Relaxed structures: P4/nmm AgLaOS(001) on Fd-3m Ge(110)

4 cells of AgLaOS(001) on 3 of Ge(110), with [110] along [001]; the film is strained by +4.7% and −1.3% in the plane and −1.9% along its normal. The learned potential PET-MAD placed the film on the substrate, for up to three pairs of terminations. DFT then relaxed up to 6 Å on each side of the interface, with the rest of the substrate held and the rest of the film rigid, and the same atoms of each slab alone.

The interface (16 Ag, 66 Ge, 6 H, 16 La, 16 O and 16 S atoms), relaxed in r2SCAN+rVV10:
136
Lattice="0 5.658 0 -12.0024 0 0 0 0 53.76" pbc="T T F"
H -11.991 1.942 6.782
H -7.991 1.942 6.782
H -3.99 1.942 6.782
H -10.001 5.136 6.778
H -6 5.136 6.778
H -1.999 5.136 6.778
Ge -11.999 2.852 8.024
Ge -7.998 2.852 8.024
Ge -3.997 2.852 8.024
Ge -9.998 4.229 8.023
Ge -5.997 4.229 8.023
Ge -1.997 4.229 8.023
Ge -9.998 0.001 9.995
Ge -5.998 0.001 9.995
Ge -1.997 0.001 9.995
Ge -11.998 1.418 9.995
Ge -7.998 1.418 9.995
Ge -3.997 1.418 9.995
Ge -12.001 2.829 11.997
Ge -8 2.829 11.997
Ge -3.999 2.829 11.997
Ge -9.999 4.246 11.997
Ge -5.999 4.246 11.997
Ge -1.998 4.246 11.997
Ge -10.002 0 13.998
Ge -6.001 0 13.998
Ge -2 0 13.998
Ge -8.002 1.415 13.998
Ge -4.001 1.415 13.998
Ge 0 1.415 13.998
Ge -8.002 2.829 15.998
Ge -4.001 2.829 15.998
Ge 0 2.829 15.998
Ge -10.002 4.244 15.998
Ge -6.001 4.244 15.998
Ge -2 4.244 15.998
Ge -10.002 0 17.999
Ge -6.001 0 17.999
Ge -2 0 17.999
Ge -8.002 1.415 17.999
Ge -4.001 1.415 17.999
Ge 0 1.415 17.999
Ge -8.002 2.829 19.999
Ge -4.001 2.829 19.999
Ge 0 2.829 19.999
Ge -10.002 4.244 19.999
Ge -6.001 4.244 19.999
Ge -2 4.244 19.999
Ge -10.002 0 22
Ge -6.001 0 22
Ge -2 0 22
Ge -8.002 1.415 22
Ge -4.001 1.415 22
Ge 0 1.415 22
Ge -3.985 2.781 24.031
Ge -0.008 2.829 23.997
Ge -7.987 2.872 23.979
Ge -5.979 4.242 23.999
Ge -1.991 4.243 24.019
Ge -10.014 4.273 24.012
Ge -9.947 0.139 25.953
Ge -3.951 1.331 26.038
Ge -7.907 1.512 26.017
Ge -0.006 1.524 26.091
Ge -6.004 5.593 26.059
Ge -1.895 5.554 26.103
Ge -0.309 3.481 27.654
Ge -6.1 3.715 27.7
Ge -10.07 4.516 28.035
Ge -4.046 2.468 28.187
Ge -8.464 2.577 28.258
Ge -2.53 4.463 28.362
Ag -9.479 0.667 29.743
Ag -3.644 0.635 29.925
Ag -6.88 3.595 30.069
Ag -0.793 3.666 30.235
S -5.268 4.934 31.347
S -10.961 5.019 31.262
S -8.319 2.105 31.466
S -2.172 2.083 31.513
La -11.211 2.118 32.982
La -5.198 2.129 32.968
La -8.214 4.961 33.009
La -2.234 4.961 33.008
O -9.713 0.715 34.193
O -6.704 0.716 34.199
O -3.72 0.711 34.186
O -0.697 0.702 34.204
O -9.716 3.542 34.207
O -6.706 3.533 34.17
O -3.717 3.542 34.211
O -0.698 3.553 34.167
La -8.21 2.127 35.39
La -2.208 2.127 35.39
La -11.21 4.957 35.39
La -5.209 4.957 35.39
S -11.209 2.122 36.912
S -5.208 2.122 36.912
S -8.208 4.951 36.912
S -2.207 4.951 36.912
Ag -9.708 0.714 38.612
Ag -6.71 0.713 38.612
Ag -3.707 0.714 38.612
Ag -0.709 0.713 38.612
Ag -9.71 3.542 38.612
Ag -6.707 3.543 38.612
Ag -3.709 3.542 38.612
Ag -0.706 3.543 38.612
S -8.207 2.124 40.314
S -2.205 2.124 40.314
S -11.207 4.953 40.314
S -5.206 4.953 40.314
La -11.212 2.125 41.84
La -5.211 2.125 41.84
La -8.211 4.954 41.84
La -2.21 4.954 41.84
O -9.713 0.709 43.034
O -3.712 0.709 43.034
O -6.713 3.538 43.034
O -0.711 3.538 43.034
O -6.713 0.711 43.06
O -0.712 0.711 43.06
O -9.714 3.54 43.06
O -3.713 3.54 43.06
La -8.209 2.129 44.213
La -2.208 2.129 44.213
La -11.21 4.958 44.213
La -5.208 4.958 44.213
S -11.222 2.12 45.869
S -5.22 2.12 45.869
S -8.221 4.949 45.869
S -2.22 4.949 45.869
Ag -6.71 0.696 46.998
Ag -0.708 0.696 46.998
Ag -9.71 3.525 46.998
Ag -3.709 3.525 46.998

The strained slab of P4/nmm AgLaOS(001) alone (16 Ag, 16 La, 16 O and 16 S atoms), relaxed in r2SCAN+rVV10:
64
Lattice="0 5.658 0 -12.0024 0 0 0 0 30.24" pbc="T T F"
Ag -9.591 0.628 6.739
Ag -3.613 0.644 6.748
Ag -6.755 3.622 6.748
Ag -0.731 3.61 6.754
S -8.177 2.126 7.877
S -2.175 2.128 7.87
S -11.167 4.957 7.875
S -5.178 4.957 7.874
La -11.178 2.124 9.493
La -5.179 2.125 9.493
La -8.179 4.954 9.523
La -2.179 4.954 9.521
O -9.682 0.713 10.694
O -6.678 0.712 10.72
O -3.681 0.713 10.692
O -0.677 0.711 10.718
O -9.681 3.539 10.72
O -6.676 3.537 10.693
O -3.679 3.539 10.719
O -0.675 3.537 10.691
La -8.18 2.126 11.905
La -2.179 2.126 11.905
La -11.181 4.955 11.905
La -5.18 4.955 11.905
S -11.18 2.121 13.426
S -5.178 2.121 13.426
S -8.179 4.95 13.426
S -2.178 4.95 13.426
Ag -9.679 0.713 15.126
Ag -6.681 0.712 15.127
Ag -3.677 0.713 15.126
Ag -0.679 0.712 15.127
Ag -9.681 3.541 15.127
Ag -6.678 3.542 15.126
Ag -3.68 3.541 15.127
Ag -0.677 3.542 15.126
S -8.177 2.123 16.828
S -2.176 2.123 16.828
S -11.178 4.952 16.828
S -5.177 4.952 16.828
La -11.183 2.123 18.354
La -5.181 2.123 18.354
La -8.182 4.952 18.354
La -2.181 4.952 18.354
O -9.684 0.708 19.549
O -3.683 0.708 19.549
O -6.683 3.537 19.549
O -0.682 3.537 19.549
O -6.684 0.71 19.575
O -0.683 0.71 19.575
O -9.684 3.539 19.575
O -3.683 3.539 19.575
La -8.18 2.127 20.728
La -2.179 2.127 20.728
La -11.18 4.956 20.728
La -5.179 4.956 20.728
S -11.192 2.119 22.384
S -5.191 2.119 22.384
S -8.192 4.948 22.384
S -2.191 4.948 22.384
Ag -6.68 0.694 23.513
Ag -0.679 0.694 23.513
Ag -9.681 3.523 23.513
Ag -3.68 3.523 23.513
